Relaxed structures from a DFT study of Fe on Si's site at the 90° Shockley partial in Si (Fd-3m)

They can include metastable forms and reference structures, such as a clean host or a free molecule. Learned potentials proposed many of the starting structures, and made any amorphous part.

The defect in the dipole's cell (FeSi575, net moment 2 μB), relaxed in r2SCAN:
576
Lattice="18.8602 -18.9094 0.0129 21.0645 18.9094 -0.0214 0 0 15.3992" pbc="T T T"
Si 21.82 -15.347 0.011
Si 21.733 -12.99 0.01
Si 17.276 -12.212 0.008
Si 23.918 -12.159 0.011
Si 10.544 -9.874 0.011
Si 17.257 -9.845 0.009
Si 23.899 -9.816 0.011
Si 19.485 -9.055 0.01
Si 19.525 -6.694 0.014
Si 26.133 -6.696 0.011
Si 8.261 -5.884 0.006
Si 15.073 -5.9 0.006
Si 21.755 -5.898 0.014
Si 28.344 -5.941 0.035
Si 15.175 -3.533 0.007
Si 21.869 -3.541 0.018
Si 3.679 -2.757 0.009
Si 17.451 -2.758 0.012
Si 24.105 -2.744 0.017
Si 17.749 -0.409 0.021
Si 24.393 -0.396 0.008
Si 1.067 0.395 0.005
Si 19.991 0.396 0.009
Si 20.259 2.747 0.016
Si 26.969 2.724 0.025
Si 7.336 2.793 -0.002
Si 13.743 2.894 0.019
Si 22.507 3.545 0.021
Si 15.953 3.602 0.011
Si 29.339 5.836 0.031
Si 16.015 5.937 0.008
Si 22.615 5.903 0.012
Si 31.591 6.629 -0.006
Si 18.226 6.707 0.005
Si 24.857 6.683 0.018
Si 24.891 9.048 0.005
Si 18.249 9.052 0
Si 13.843 9.838 0.007
Si 20.456 9.847 -0.004
Si 27.127 9.828 0.011
Si 13.82 12.177 0.025
Si 20.423 12.203 -0.015
Si 27.105 12.204 -0.005
Si 22.631 12.995 -0.014
Si 28.406 -3.603 0.064
Si 30.608 -2.868 0.132
Si 3.338 -0.398 0.066
Si 7.627 0.43 0.067
Si 29.275 3.444 0.066
Si 13.353 0.611 0.268
Si 31.016 -0.606 0.653
Si 11.137 0.616 1.256
Si 33.26 -0.597 1.61
Si 11.725 -3.425 1.805
Si 37.655 0.393 1.847
Si 10.576 2.868 1.759
Si 16.298 -16.153 1.915
Si 18.505 -15.351 1.927
Si 18.411 -12.994 1.929
Si 25.02 -12.957 1.921
Si 13.885 -12.263 1.929
Si 20.62 -12.201 1.932
Si 13.89 -9.869 1.925
Si 20.594 -9.844 1.933
Si 27.185 -9.817 1.91
Si 16.131 -9.067 1.936
Si 29.405 -9.098 1.929
Si 9.43 -9.045 1.939
Si 22.803 -9.042 1.937
Si 29.405 -6.78 1.94
Si 16.17 -6.69 1.941
Si 22.836 -6.691 1.94
Si 9.437 -6.639 1.926
Si 18.419 -5.909 1.941
Si 25.051 -5.908 1.935
Si 11.69 -5.826 1.867
Si 25.143 -3.556 1.947
Si 4.835 -3.535 1.939
Si 18.528 -3.545 1.948
Si 33.739 -2.88 1.893
Si 20.781 -2.751 1.943
Si 14.064 -2.702 1.912
Si 21.032 -0.398 1.948
Si 23.288 0.402 1.928
Si 4.069 2.762 1.925
Si 16.968 2.752 1.942
Si 23.599 2.75 1.95
Si 32.705 3.374 1.917
Si 19.194 3.542 1.944
Si 6.221 3.609 1.901
Si 12.71 3.731 1.923
Si 32.707 5.792 1.913
Si 19.297 5.897 1.933
Si 25.973 5.886 1.945
Si 12.732 6.039 1.929
Si 14.947 6.74 1.928
Si 21.521 6.696 1.936
Si 8.338 6.77 1.863
Si 28.262 9.035 1.94
Si 14.951 9.069 1.928
Si 21.556 9.056 1.925
Si 17.155 9.84 1.924
Si 23.78 9.847 1.927
Si 17.122 12.18 1.915
Si 23.757 12.212 1.916
Si 19.309 12.989 1.907
Si 25.981 13.007 1.921
Si 19.212 15.342 1.89
Si 21.395 16.145 1.896
Si 21.045 18.5 1.886
Si 31.598 -6.018 2.001
Si 27.356 -2.781 1.976
Si 7.059 -2.705 1.95
Si 14.536 -0.373 2.015
Si 27.558 -0.419 1.967
Si 4.47 0.415 1.987
Si 16.758 0.397 1.972
Si 30.353 2.636 2.03
Si 25.881 3.517 1.964
Si 28.236 6.639 1.97
Si 31.582 -3.697 2.06
Si 6.786 -0.339 2.1
Si 29.756 0.333 2.35
Si 11.238 -0.341 3.466
Si 34.244 0.335 3.614
Si 36.554 -0.419 3.74
Si 9.463 3.685 3.694
Si 15.057 -13.015 3.848
Si 26.087 -9.069 3.842
Si 12.776 -9.034 3.843
Si 12.796 -6.634 3.823
Si 34.817 -3.604 3.842
Si 8.313 -3.388 3.85
Si 10.664 -2.649 3.754
Si 1.077 0.402 3.812
Si 33.975 2.699 3.807
Si 13.683 2.784 3.831
Si 36.198 3.527 3.818
Si 9.446 6.009 3.764
Si 31.602 6.631 3.849
Si 18.24 9.03 3.844
Si 20.446 9.837 3.847
Si 20.416 12.194 3.833
Si 27.148 12.253 3.845
Si 16.022 12.959 3.839
Si 22.621 12.987 3.836
Si 22.521 15.344 3.822
Si 18.109 16.147 3.811
Si 19.633 -16.148 3.852
Si 21.821 -15.344 3.86
Si 21.727 -12.993 3.858
Si 17.281 -12.217 3.854
Si 23.92 -12.194 3.856
Si 10.547 -9.873 3.859
Si 17.261 -9.851 3.857
Si 23.887 -9.851 3.858
Si 19.486 -9.062 3.859
Si 19.524 -6.702 3.862
Si 26.093 -6.742 3.858
Si 28.307 -6.04 3.858
Si 15.06 -5.872 3.865
Si 21.748 -5.904 3.865
Si 8.325 -5.804 3.86
Si 28.328 -3.733 3.875
Si 15.136 -3.494 3.874
Si 21.854 -3.549 3.868
Si 3.655 -2.764 3.851
Si 24.079 -2.757 3.87
Si 17.432 -2.745 3.877
Si 3.317 -0.405 3.85
Si 17.727 -0.395 3.941
Si 24.288 -0.402 3.876
Si 13.437 0.425 3.908
Si 19.996 0.396 3.908
Si 26.5 0.373 3.868
Si 20.267 2.747 3.873
Si 26.973 2.703 3.906
Si 7.289 2.894 3.853
Si 15.902 3.55 3.86
Si 22.514 3.545 3.875
Si 29.349 5.823 3.917
Si 15.992 5.902 3.853
Si 22.624 5.908 3.863
Si 18.208 6.681 3.855
Si 24.868 6.694 3.866
Si 11.64 6.771 3.853
Si 11.639 9.09 3.859
Si 24.907 9.067 3.853
Si 13.859 9.807 3.865
Si 27.15 9.86 3.859
Si 13.85 12.127 3.884
Si 30.465 -2.878 3.991
Si 29.31 3.425 3.981
Si 7.698 0.604 4.118
Si 29.891 -0.636 4.522
Si 9.903 0.608 5.122
Si 27.711 -0.613 5.594
Si 10.439 2.852 5.628
Si 11.715 -3.435 5.74
Si 33.71 -2.796 5.747
Si 33.432 -0.431 5.652
Si 37.689 0.395 5.665
Si 8.351 6.749 5.715
Si 17.128 12.154 5.747
Si 19.223 15.344 5.736
Si 21.407 16.149 5.746
Si 21.094 18.51 5.718
Si 16.292 -16.156 5.767
Si 18.5 -15.358 5.779
Si 18.408 -12.999 5.783
Si 25.016 -12.944 5.795
Si 13.938 -12.209 5.776
Si 20.617 -12.208 5.785
Si 20.586 -9.852 5.787
Si 13.916 -9.833 5.767
Si 27.192 -9.828 5.763
Si 22.795 -9.059 5.783
Si 29.398 -9.066 5.793
Si 9.43 -9.05 5.787
Si 16.152 -9.049 5.781
Si 16.186 -6.681 5.781
Si 22.82 -6.712 5.79
Si 29.4 -6.744 5.801
Si 9.436 -6.647 5.783
Si 31.61 -6.018 5.813
Si 18.432 -5.905 5.788
Si 25.031 -5.942 5.785
Si 11.685 -5.833 5.763
Si 31.592 -3.698 5.843
Si 25.095 -3.606 5.797
Si 4.817 -3.547 5.77
Si 18.543 -3.546 5.792
Si 27.304 -2.898 5.786
Si 7.028 -2.707 5.765
Si 14.026 -2.697 5.824
Si 20.794 -2.75 5.799
Si 21.081 -0.401 5.825
Si 4.302 0.407 5.807
Si 23.324 0.402 5.833
Si 16.952 2.748 5.793
Si 4.068 2.772 5.775
Si 23.602 2.753 5.806
Si 19.187 3.535 5.793
Si 25.876 3.526 5.814
Si 32.853 3.505 5.771
Si 6.227 3.63 5.797
Si 12.654 3.584 5.758
Si 12.699 5.93 5.765
Si 19.293 5.893 5.783
Si 25.971 5.893 5.797
Si 32.782 5.878 5.767
Si 14.916 6.684 5.779
Si 21.519 6.689 5.785
Si 28.231 6.653 5.82
Si 14.943 9.02 5.783
Si 21.554 9.05 5.773
Si 28.26 9.043 5.791
Si 17.147 9.812 5.765
Si 23.777 9.84 5.776
Si 23.75 12.204 5.762
Si 19.31 12.986 5.754
Si 25.971 12.998 5.764
Si 6.517 -0.373 5.875
Si 16.601 0.405 5.866
Si 30.63 2.678 5.877
Si 14.274 -0.335 5.956
Si 31.255 0.374 6.088
Si 9.809 -0.373 7.308
Si 34.525 0.374 7.548
Si 34.831 -3.643 7.635
Si 10.41 -2.681 7.595
Si 36.727 -0.414 7.624
Si 26.847 0.326 7.644
Si 9.458 3.678 7.588
Si 9.437 6.002 7.643
Si 19.629 -16.15 7.709
Si 21.819 -15.348 7.713
Si 15.069 -12.998 7.707
Si 21.732 -12.99 7.712
Si 17.29 -12.202 7.711
Si 23.918 -12.159 7.713
Si 10.55 -9.868 7.713
Si 17.265 -9.837 7.712
Si 23.898 -9.817 7.712
Si 12.787 -9.055 7.695
Si 19.491 -9.05 7.714
Si 26.106 -9.035 7.689
Si 12.819 -6.668 7.675
Si 19.529 -6.689 7.719
Si 26.132 -6.695 7.708
Si 8.261 -5.883 7.706
Si 15.077 -5.897 7.709
Si 21.759 -5.896 7.72
Si 28.345 -5.931 7.724
Si 28.398 -3.59 7.737
Si 8.186 -3.509 7.694
Si 15.179 -3.53 7.711
Si 21.871 -3.537 7.728
Si 3.679 -2.754 7.71
Si 17.457 -2.756 7.719
Si 24.108 -2.745 7.726
Si 17.762 -0.407 7.736
Si 24.507 -0.407 7.697
Si 1.066 0.396 7.713
Si 20.012 0.394 7.738
Si 20.263 2.745 7.722
Si 27.038 2.69 7.697
Si 34.013 2.704 7.696
Si 7.332 2.793 7.698
Si 13.74 2.894 7.72
Si 22.511 3.541 7.728
Si 36.22 3.546 7.689
Si 15.95 3.603 7.713
Si 29.37 5.808 7.731
Si 16.013 5.938 7.71
Si 22.616 5.901 7.714
Si 31.61 6.638 7.694
Si 11.64 6.746 7.686
Si 18.224 6.707 7.704
Si 24.859 6.68 7.719
Si 24.891 9.047 7.705
Si 11.64 9.071 7.694
Si 18.249 9.052 7.695
Si 13.856 9.804 7.706
Si 20.455 9.849 7.695
Si 27.126 9.833 7.71
Si 13.847 12.13 7.714
Si 20.423 12.204 7.683
Si 27.103 12.208 7.694
Si 16.033 12.931 7.661
Si 22.63 12.998 7.687
Si 22.536 15.357 7.677
Si 18.118 16.132 7.656
Si 30.619 -2.88 7.794
Si 3.336 -0.396 7.77
Si 7.621 0.429 7.765
Si 29.352 3.397 7.766
Si 13.349 0.611 7.968
Si 31.159 -0.631 8.218
Si 11.132 0.616 8.955
Si 33.331 -0.639 9.274
Si 11.723 -3.425 9.505
Si 10.573 2.868 9.46
Si 16.306 -16.153 9.632
Si 18.51 -15.348 9.637
Si 18.416 -12.991 9.636
Si 25.021 -12.953 9.624
Si 13.894 -12.259 9.631
Si 20.625 -12.196 9.636
Si 13.895 -9.865 9.627
Si 20.601 -9.839 9.636
Si 27.187 -9.81 9.612
Si 16.135 -9.063 9.639
Si 29.401 -9.08 9.633
Si 9.431 -9.044 9.639
Si 22.81 -9.034 9.64
Si 29.404 -6.754 9.642
Si 16.176 -6.686 9.645
Si 22.849 -6.684 9.643
Si 9.437 -6.638 9.626
Si 18.426 -5.904 9.646
Si 25.066 -5.895 9.637
Si 11.69 -5.825 9.568
Si 4.833 -3.533 9.64
Si 25.167 -3.544 9.65
Si 33.775 -2.917 9.571
Si 14.062 -2.702 9.613
Si 23.41 0.386 9.643
Si 37.685 0.396 9.591
Si 23.63 2.741 9.64
Si 4.069 2.764 9.628
Si 16.966 2.754 9.643
Si 32.731 3.379 9.618
Si 19.192 3.546 9.643
Si 25.916 3.491 9.636
Si 6.221 3.612 9.603
Si 12.707 3.73 9.623
Si 32.72 5.796 9.614
Si 19.295 5.901 9.632
Si 25.987 5.868 9.631
Si 12.731 6.038 9.631
Si 14.947 6.737 9.634
Si 21.519 6.698 9.634
Si 8.339 6.775 9.565
Si 28.265 9.034 9.63
Si 14.954 9.064 9.638
Si 21.554 9.058 9.624
Si 17.155 9.838 9.618
Si 23.779 9.848 9.625
Si 17.124 12.177 9.603
Si 23.755 12.213 9.616
Si 19.311 12.985 9.608
Si 25.979 13.01 9.62
Si 19.216 15.336 9.588
Si 21.398 16.144 9.6
Si 21.065 18.501 9.613
Si 31.617 -6.062 9.671
Si 31.623 -3.752 9.691
Si 18.54 -3.54 9.655
Si 27.384 -2.765 9.666
Si 7.057 -2.705 9.651
Si 20.798 -2.747 9.655
Si 14.532 -0.373 9.715
Si 21.109 -0.399 9.658
Si 27.754 -0.431 9.695
Si 4.468 0.416 9.692
Si 16.751 0.4 9.673
Si 30.42 2.574 9.748
Si 28.245 6.636 9.65
Si 6.784 -0.338 9.802
Si 30.019 0.193 10.041
Si 11.234 -0.342 11.164
Si 34.179 0.294 11.326
Si 9.464 3.686 11.394
Si 12.774 -9.037 11.543
Si 26.112 -9.026 11.545
Si 12.796 -6.635 11.524
Si 34.83 -3.643 11.528
Si 8.312 -3.388 11.549
Si 10.662 -2.649 11.453
Si 36.526 -0.441 11.452
Si 1.088 0.405 11.533
Si 33.947 2.664 11.521
Si 13.683 2.783 11.53
Si 36.178 3.509 11.528
Si 9.446 6.011 11.465
Si 31.599 6.629 11.545
Si 18.237 9.036 11.545
Si 24.909 9.062 11.545
Si 20.445 9.837 11.548
Si 20.414 12.193 11.536
Si 27.147 12.252 11.541
Si 16.026 12.933 11.535
Si 22.62 12.986 11.538
Si 22.518 15.342 11.527
Si 18.111 16.132 11.511
Si 19.641 -16.143 11.559
Si 21.829 -15.335 11.565
Si 15.046 -13.03 11.553
Si 21.737 -12.981 11.56
Si 17.274 -12.223 11.558
Si 23.932 -12.174 11.558
Si 10.547 -9.875 11.559
Si 17.26 -9.855 11.559
Si 23.909 -9.824 11.56
Si 19.489 -9.059 11.561
Si 19.535 -6.697 11.564
Si 26.141 -6.684 11.56
Si 15.058 -5.873 11.565
Si 21.764 -5.893 11.568
Si 28.357 -5.935 11.566
Si 8.324 -5.804 11.559
Si 28.426 -3.589 11.581
Si 15.135 -3.495 11.574
Si 21.888 -3.537 11.575
Si 3.654 -2.765 11.555
Si 30.599 -2.776 11.557
Si 17.43 -2.744 11.575
Si 24.127 -2.738 11.581
Si 3.324 -0.405 11.562
Si 17.733 -0.395 11.63
Si 24.452 -0.394 11.608
Si 13.431 0.425 11.605
Si 20.007 0.396 11.588
Si 26.74 0.367 11.642
Si 20.274 2.748 11.565
Si 26.996 2.719 11.596
Si 7.29 2.895 11.554
Si 29.303 3.439 11.644
Si 22.524 3.542 11.559
Si 15.9 3.552 11.562
Si 29.35 5.83 11.594
Si 15.991 5.904 11.559
Si 22.627 5.905 11.554
Si 18.207 6.686 11.555
Si 24.873 6.686 11.551
Si 11.639 6.775 11.552
Si 11.637 9.095 11.558
Si 13.855 9.814 11.571
Si 27.149 9.859 11.551
Si 13.841 12.137 11.591
Si 7.7 0.605 11.818
Fe 31.325 -0.571 11.93
Si 9.904 0.608 12.822
Si 33.265 -0.549 13.325
Si 10.441 2.853 13.327
Si 11.714 -3.436 13.438
Si 33.754 -2.849 13.448
Si 37.655 0.385 13.37
Si 8.355 6.756 13.414
Si 19.213 15.34 13.445
Si 21.399 16.146 13.45
Si 21.075 18.506 13.423
Si 16.284 -16.163 13.47
Si 18.495 -15.359 13.481
Si 18.408 -12.998 13.484
Si 25.021 -12.939 13.495
Si 13.897 -12.251 13.475
Si 20.62 -12.2 13.485
Si 13.896 -9.861 13.466
Si 20.599 -9.84 13.486
Si 27.197 -9.818 13.461
Si 9.428 -9.051 13.484
Si 16.136 -9.066 13.479
Si 29.4 -9.052 13.489
Si 22.811 -9.035 13.483
Si 16.178 -6.694 13.479
Si 22.855 -6.68 13.49
Si 29.401 -6.726 13.501
Si 9.435 -6.648 13.481
Si 31.591 -5.963 13.506
Si 18.426 -5.912 13.485
Si 25.075 -5.884 13.488
Si 11.683 -5.834 13.461
Si 4.819 -3.551 13.471
Si 18.541 -3.551 13.486
Si 31.585 -3.619 13.527
Si 25.193 -3.531 13.503
Si 20.795 -2.751 13.491
Si 27.429 -2.761 13.523
Si 7.028 -2.708 13.465
Si 14.023 -2.697 13.521
Si 21.082 -0.401 13.5
Si 4.313 0.409 13.511
Si 23.325 0.405 13.494
Si 16.954 2.748 13.489
Si 4.075 2.775 13.476
Si 23.599 2.756 13.496
Si 32.749 3.407 13.468
Si 19.189 3.537 13.485
Si 25.868 3.535 13.5
Si 6.232 3.634 13.497
Si 12.655 3.584 13.456
Si 32.729 5.812 13.466
Si 12.7 5.93 13.462
Si 19.294 5.896 13.479
Si 25.966 5.899 13.489
Si 14.913 6.694 13.483
Si 21.521 6.688 13.479
Si 28.224 6.66 13.504
Si 14.936 9.033 13.491
Si 21.555 9.048 13.471
Si 28.256 9.046 13.482
Si 17.144 9.812 13.47
Si 23.78 9.835 13.471
Si 17.122 12.153 13.457
Si 23.751 12.2 13.461
Si 19.306 12.983 13.459
Si 25.972 12.994 13.463
Si 6.524 -0.373 13.577
Si 27.918 -0.445 13.556
Si 16.596 0.405 13.553
Si 30.462 2.615 13.57
Si 14.271 -0.335 13.65
Si 30.348 0.218 13.869
Si 9.814 -0.372 15.009
Si 34.369 0.349 15.201
Si 10.411 -2.681 15.295
Si 36.624 -0.421 15.296
Si 9.461 3.679 15.286
Si 9.439 6.003 15.34
Si 19.631 -16.151 15.404
Si 15.05 -13.013 15.402
Si 12.78 -9.061 15.393
Si 26.105 -9.035 15.388
Si 12.816 -6.673 15.372
Si 34.819 -3.653 15.373
Si 8.187 -3.51 15.393
Si 26.666 0.375 15.379
Si 33.963 2.689 15.382
Si 36.186 3.529 15.379
Si 11.643 6.746 15.38
Si 11.641 9.07 15.386
Si 16.025 12.927 15.378
Si 22.535 15.354 15.376
Si 18.1 16.135 15.363
